Relaxed structures: Sb2Te3 on SiH

In the stack, the two sheets are strained by up to about 3% to share a cell.

The stack (H8Sb6Si8Te9), relaxed in r2SCAN+rVV10:
31
Lattice="7.55 0 0 -3.775 6.5385 0 0 0 27.9164" pbc="T T F"
H 3.769 0.004 6.984
H 1.896 3.272 6.981
H 5.66 3.267 6.982
H 3.776 6.534 6.979
Si 3.768 0.002 8.477
Si -1.885 3.265 8.475
Si 1.894 3.274 8.473
Si 3.775 6.536 8.471
Si 0.009 2.178 9.226
Si 3.777 2.181 9.245
Si -1.892 5.444 9.239
Si 1.882 5.455 9.234
H 0.016 2.176 10.718
H 3.777 2.182 10.74
H -1.894 5.439 10.731
H 1.878 5.459 10.726
Te 2.835 0.18 13.593
Te -0.969 2.352 13.607
Te 2.838 4.516 13.597
Sb 0.312 0.167 15.269
Sb 4.084 2.349 15.262
Sb 0.31 4.532 15.268
Te 5.348 0.165 17.226
Te 1.561 2.35 17.228
Te -2.203 4.534 17.224
Sb 2.826 0.171 19.186
Sb -0.947 2.349 19.184
Sb 2.824 4.529 19.185
Te 0.309 0.17 20.848
Te 0.311 4.529 20.849
Te 4.085 2.349 20.85
